Relaxed structures: P63/mmc C(0001) on Fm-3m Au(111)

4 cells of C(0001) on 3 of Au(111), with [2-1-10] along [1-21]; the film is strained by +2.5% and +2.5% in the plane and +0.4% along its normal. The learned potential PET-MAD placed the film on the substrate, for up to three pairs of terminations. DFT then relaxed up to 6 Å on each side of the interface, with the rest of the substrate held and the rest of the film rigid, and the same atoms of each slab alone.

The strained slab of P63/mmc C(0001) alone (C32), relaxed in r2SCAN+rVV10:
32
Lattice="0 5.0357 0 -4.361 -2.5178 0 0 0 24" pbc="T T F"
C -3.625 -1.449 6.745
C -4.35 -0.188 6.745
C -1.444 -0.19 6.745
C -3.625 1.068 6.745
C -2.17 1.071 6.745
C -4.35 2.331 6.746
C -1.444 2.327 6.745
C -2.169 3.589 6.745
C -3.587 -1.436 10.251
C -2.862 -0.18 10.251
C -1.407 -0.177 10.251
C -3.588 1.082 10.251
C -0.682 1.078 10.251
C -2.862 2.337 10.251
C -1.407 2.34 10.251
C -0.682 3.596 10.251
C -3.57 -1.423 13.759
C -4.297 -0.164 13.759
C -1.389 -0.164 13.759
C -3.57 1.095 13.759
C -2.116 1.095 13.759
C -4.297 2.354 13.759
C -1.389 2.354 13.759
C -2.116 3.613 13.759
C -3.578 -1.436 17.309
C -2.851 -0.177 17.309
C -1.397 -0.177 17.309
C -3.578 1.082 17.309
C -0.671 1.082 17.309
C -2.851 2.341 17.309
C -1.397 2.341 17.309
C -0.671 3.599 17.309
